Relaxed structures: P63/mmc C(0001) on R-3 NaBiO3(0001)

16 cells of C(0001) on 3 of NaBiO3(0001), with [1-210] along [10-10]; the film is strained by −1.6% and −1.6% in the plane and +0.2% along its normal. The learned potential PET-MAD placed the film on the substrate, for up to three pairs of terminations. DFT then relaxed up to 6 Å on each side of the interface, with the rest of the substrate held and the rest of the film rigid, and the same atoms of each slab alone.

The interface (Bi24C128Na24O72), relaxed in r2SCAN+rVV10:
248
Lattice="0 9.6631 0 -8.3685 -4.8316 0 0 0 46.08" pbc="T T F"
Na -5.58 -0.002 6.817
Na -2.791 4.829 6.817
Na -0.001 9.661 6.817
O -7.279 -3.023 7.545
O -4.554 -1.851 7.545
O -7.692 0.036 7.544
O -2.113 0.036 7.544
O -4.49 1.809 7.545
O -7.344 2.981 7.545
O -1.765 2.981 7.545
O -4.902 4.868 7.544
O -1.7 6.64 7.545
Bi -5.578 3.22 8.64
Bi 0.001 3.22 8.64
Bi -2.789 8.052 8.64
Bi -8.367 1.61 8.81
Bi -2.788 1.61 8.81
Bi -5.578 6.442 8.81
O -6.678 -1.796 9.915
O -3.473 -0.055 9.916
O -6.584 1.847 9.915
O -1.004 1.847 9.915
O -3.888 3.036 9.915
O -6.263 4.776 9.916
O -0.684 4.776 9.916
O -3.794 6.679 9.915
O -1.099 7.868 9.915
Na -5.58 -0.001 10.933
Na -0.001 -0.001 10.933
Na -2.791 4.83 10.933
Na -2.789 -1.611 11.805
Na -5.579 3.221 11.805
Na 0 3.221 11.805
O -7.396 -3.474 12.797
O -4.889 -1.521 12.797
O -7.241 0.163 12.797
O -1.662 0.163 12.797
O -4.606 1.358 12.797
O -7.679 3.31 12.797
O -2.1 3.311 12.797
O -4.452 4.995 12.797
O -1.817 6.189 12.797
Bi -5.579 -3.221 13.808
Bi -2.789 1.61 13.808
Bi 0 6.442 13.808
Bi -5.579 0 14.158
Bi 0 0 14.158
Bi -2.789 4.832 14.158
O -6.269 -1.7 15.169
O -3.762 0.253 15.169
O -6.707 1.447 15.169
O -1.127 1.447 15.169
O -3.479 3.132 15.169
O -6.552 5.084 15.169
O -0.973 5.084 15.169
O -3.917 6.279 15.169
O -0.69 7.963 15.169
Na -2.789 -1.611 16.161
Na -5.579 3.221 16.161
Na 0 3.221 16.161
Na -5.579 -3.221 17.015
Na -2.789 1.61 17.015
Na 0 6.442 17.015
O -7.679 -3.132 18.008
O -4.452 -1.447 18.008
O -7.396 -0.253 18.008
O -1.817 -0.253 18.008
O -4.889 1.7 18.008
O -7.241 3.384 18.008
O -1.662 3.385 18.008
O -4.606 4.579 18.008
O -2.1 6.532 18.008
Bi -5.579 0 19.018
Bi 0 0 19.018
Bi -2.789 4.832 19.018
Bi -2.789 -1.611 19.369
Bi -5.579 3.221 19.369
Bi 0 3.221 19.369
O -6.552 -1.358 20.379
O -3.917 -0.163 20.379
O -6.269 1.521 20.379
O -0.69 1.521 20.379
O -3.762 3.474 20.379
O -6.707 4.668 20.379
O -1.127 4.668 20.379
O -3.479 6.353 20.379
O -0.973 8.306 20.379
Na -5.58 -3.22 21.361
Na -2.79 1.61 21.363
Na 0 6.443 21.36
Na -5.581 0.002 22.235
Na -0.002 0.002 22.238
Na -2.791 4.833 22.235
O -7.277 -3.039 23.26
O -4.579 -1.837 23.261
O -7.674 0.054 23.264
O -2.099 0.055 23.262
O -4.49 1.789 23.267
O -7.367 2.992 23.259
O -1.791 2.996 23.267
O -4.884 4.885 23.263
O -1.701 6.621 23.262
Bi -2.793 -1.608 24.36
Bi -5.582 3.225 24.361
Bi -0.002 3.222 24.362
Bi -5.582 -3.218 24.539
Bi -2.79 1.613 24.543
Bi -0.003 6.445 24.537
O -6.681 -1.823 25.632
O -3.45 -0.038 25.633
O -6.617 1.876 25.635
O -1.028 1.862 25.632
O -3.893 3.008 25.635
O -6.244 4.796 25.63
O -0.655 4.793 25.634
O -3.825 6.702 25.632
O -1.105 7.838 25.631
Na -5.586 0.009 26.238
Na -2.789 4.839 26.25
Na -0.002 9.653 26.289
C -7.641 -4.042 28.889
C -6.941 -2.839 28.867
C -5.545 -2.837 28.858
C -7.642 -1.633 28.871
C -4.851 -1.632 28.861
C -3.455 -1.628 28.864
C -6.946 -0.427 28.876
C -5.55 -0.424 28.881
C -2.761 -0.422 28.878
C -1.364 -0.422 28.891
C -7.639 0.785 28.878
C -4.855 0.783 28.887
C -3.459 0.786 28.883
C -0.672 0.789 28.897
C -6.944 1.99 28.885
C -5.549 1.994 28.886
C -2.765 1.992 28.895
C -1.37 1.998 28.894
C -7.641 3.201 28.887
C -4.859 3.202 28.889
C -3.464 3.2 28.901
C -0.667 3.197 28.887
C -6.946 4.408 28.886
C -5.551 4.412 28.881
C -2.76 4.405 28.911
C -1.359 4.409 28.899
C -4.854 5.614 28.871
C -3.458 5.621 28.891
C -0.666 5.616 28.886
C -2.759 6.826 28.877
C -1.363 6.825 28.883
C -0.668 8.03 28.887
C -7.642 -4.001 32.231
C -8.338 -2.792 32.232
C -5.553 -2.792 32.228
C -7.644 -1.587 32.231
C -6.249 -1.583 32.228
C -3.461 -1.587 32.23
C -8.339 -0.377 32.231
C -5.551 -0.378 32.23
C -4.154 -0.375 32.229
C -1.369 -0.377 32.232
C -7.646 0.83 32.232
C -6.249 0.832 32.23
C -3.46 0.832 32.233
C -2.063 0.835 32.233
C -8.339 2.042 32.232
C -5.555 2.039 32.233
C -4.159 2.041 32.233
C -1.365 2.039 32.235
C -7.643 3.249 32.232
C -3.46 3.245 32.235
C -2.064 3.248 32.234
C -6.246 3.252 32.232
C -8.341 4.459 32.231
C -5.549 4.456 32.232
C -4.153 4.457 32.232
C -1.367 4.454 32.234
C -6.247 5.665 32.23
C -3.457 5.663 32.232
C -2.062 5.665 32.232
C -4.157 6.87 32.228
C -1.367 6.872 32.232
C -2.065 8.081 32.231
C -7.656 -4.033 35.579
C -6.958 -2.825 35.58
C -5.564 -2.825 35.579
C -7.656 -1.617 35.579
C -4.866 -1.618 35.58
C -3.471 -1.618 35.579
C -6.958 -0.41 35.58
C -5.564 -0.41 35.579
C -2.774 -0.41 35.58
C -1.379 -0.41 35.579
C -7.656 0.798 35.579
C -4.866 0.798 35.58
C -3.471 0.798 35.579
C -0.682 0.798 35.58
C -6.958 2.006 35.58
C -5.564 2.006 35.579
C -2.774 2.006 35.58
C -1.379 2.006 35.579
C -7.656 3.214 35.579
C -4.866 3.214 35.58
C -3.471 3.214 35.579
C -0.682 3.214 35.58
C -6.958 4.422 35.58
C -5.564 4.422 35.579
C -2.774 4.422 35.58
C -1.379 4.422 35.579
C -4.866 5.63 35.58
C -3.471 5.63 35.579
C -0.682 5.63 35.58
C -2.774 6.838 35.58
C -1.379 6.838 35.579
C -0.682 8.045 35.58
C -7.645 -4.053 39.108
C -8.343 -2.844 39.107
C -5.553 -2.845 39.108
C -7.645 -1.637 39.108
C -6.25 -1.637 39.107
C -3.461 -1.637 39.108
C -8.343 -0.429 39.107
C -5.553 -0.429 39.108
C -4.158 -0.429 39.107
C -1.369 -0.429 39.108
C -7.645 0.779 39.108
C -6.25 0.779 39.107
C -3.461 0.779 39.108
C -2.066 0.779 39.107
C -8.343 1.987 39.107
C -5.553 1.987 39.108
C -4.158 1.987 39.107
C -1.369 1.987 39.108
C -7.645 3.195 39.108
C -6.25 3.195 39.107
C -3.461 3.195 39.108
C -2.066 3.195 39.107
C -8.343 4.403 39.107
C -5.553 4.403 39.108
C -4.158 4.403 39.107
C -1.369 4.403 39.108
C -6.25 5.611 39.107
C -3.461 5.611 39.108
C -2.066 5.611 39.107
C -4.158 6.819 39.107
C -1.369 6.818 39.108
C -2.066 8.027 39.107
